Relaxed structures: Fm-3m PtIn2(111) on Fm-3m Ag(111)

3 cells of PtIn2(111) on 7 of Ag(111), with [11-2] along [2-31]; the film is strained by −2.4% and −2.4% in the plane and +3.2% along its normal. The learned potential PET-MAD placed the film on the substrate, for up to three pairs of terminations. DFT then relaxed up to 6 Å on each side of the interface, with the rest of the substrate held and the rest of the film rigid, and the same atoms of each slab alone.

The interface (35 Ag, 24 In and 12 Pt atoms), relaxed in r2SCAN+rVV10:
71
Lattice="-1.4434 7.5003 0 -5.7737 -5.0002 0 0 0 38.4" pbc="T T F"
Ag -5.772 -3.334 6.743
Ag -4.329 -0.834 6.743
Ag -1.442 -0.834 6.743
Ag -5.772 1.666 6.743
Ag -2.886 1.666 6.743
Ag -4.329 4.166 6.743
Ag -1.442 4.166 6.743
Ag -4.329 -2.504 9.102
Ag -5.773 -0.004 9.102
Ag -2.886 -0.004 9.102
Ag -4.329 2.496 9.102
Ag -1.442 2.496 9.102
Ag -2.886 4.996 9.102
Ag -1.442 7.497 9.102
Ag -5.774 -1.667 11.452
Ag -2.887 -1.667 11.452
Ag -4.33 0.833 11.452
Ag -1.443 0.833 11.452
Ag -5.774 3.333 11.452
Ag -2.887 3.333 11.452
Ag -1.443 5.834 11.452
Ag -5.777 -3.304 13.733
Ag -1.493 -0.87 13.816
Ag -4.334 -0.777 13.821
Ag -5.774 1.655 13.755
Ag -2.832 1.651 13.836
Ag -4.29 4.148 13.763
Ag -1.437 4.184 13.93
Ag -4.297 -2.527 15.97
Ag -0.011 0.033 15.956
Ag -4.353 2.473 16.045
Ag -2.885 -0.002 16.334
Ag -1.346 2.474 16.288
Ag -5.772 0.062 16.356
Ag -2.928 4.968 16.394
In -4.584 -1.584 18.451
In -3.115 2.569 18.454
In -1.689 6.682 18.461
Pt -5.038 0.9 19.341
Pt -0.709 1.706 19.32
Pt -3.624 5.056 19.355
In -2.634 0.06 20.344
In -5.533 3.386 20.335
In -1.192 4.213 20.336
In -5.055 0.894 22.116
In -0.726 1.724 22.109
In -3.615 5.057 22.123
Pt -2.649 0.06 23.117
Pt -5.541 3.394 23.116
Pt -1.203 4.224 23.109
In -4.57 -1.609 24.089
In -3.127 2.557 24.089
In -1.683 6.724 24.089
In -2.646 0.058 25.895
In -5.533 3.391 25.895
In -1.202 4.224 25.895
Pt -4.57 -1.609 26.896
Pt -3.126 2.557 26.896
Pt -1.683 6.724 26.896
In -5.049 0.892 27.889
In -0.718 1.725 27.889
In -3.605 5.059 27.889
In -4.566 -1.609 29.676
In -3.123 2.558 29.676
In -1.68 6.725 29.676
Pt -5.048 0.889 30.698
Pt -0.717 1.723 30.698
Pt -3.604 5.056 30.698
In -2.641 0.057 31.623
In -5.528 3.39 31.623
In -1.198 4.223 31.623

The strained slab of Fm-3m PtIn2(111) alone (24 In and 12 Pt atoms), relaxed in r2SCAN+rVV10:
36
Lattice="-1.4434 7.5003 0 -5.7737 -5.0002 0 0 0 26.88" pbc="T T F"
In -4.563 -1.611 6.789
In -3.119 2.555 6.789
In -1.676 6.722 6.789
Pt -5.036 0.886 7.778
Pt -0.706 1.72 7.778
Pt -3.593 5.053 7.778
In -2.631 0.053 8.764
In -5.518 3.387 8.764
In -1.187 4.22 8.764
In -5.049 0.893 10.556
In -0.719 1.726 10.556
In -3.605 5.059 10.556
Pt -2.643 0.06 11.554
Pt -5.53 3.393 11.554
Pt -1.2 4.227 11.554
In -4.564 -1.608 12.53
In -3.121 2.559 12.53
In -1.678 6.726 12.53
In -2.64 0.059 14.337
In -5.527 3.393 14.337
In -1.196 4.226 14.337
Pt -4.564 -1.608 15.337
Pt -3.12 2.559 15.337
Pt -1.677 6.726 15.337
In -5.043 0.894 16.33
In -0.713 1.727 16.33
In -3.599 5.06 16.33
In -4.561 -1.607 18.118
In -3.117 2.56 18.118
In -1.674 6.726 18.118
Pt -5.042 0.891 19.14
Pt -0.712 1.724 19.14
Pt -3.598 5.058 19.14
In -2.636 0.058 20.064
In -5.522 3.392 20.064
In -1.192 4.225 20.064
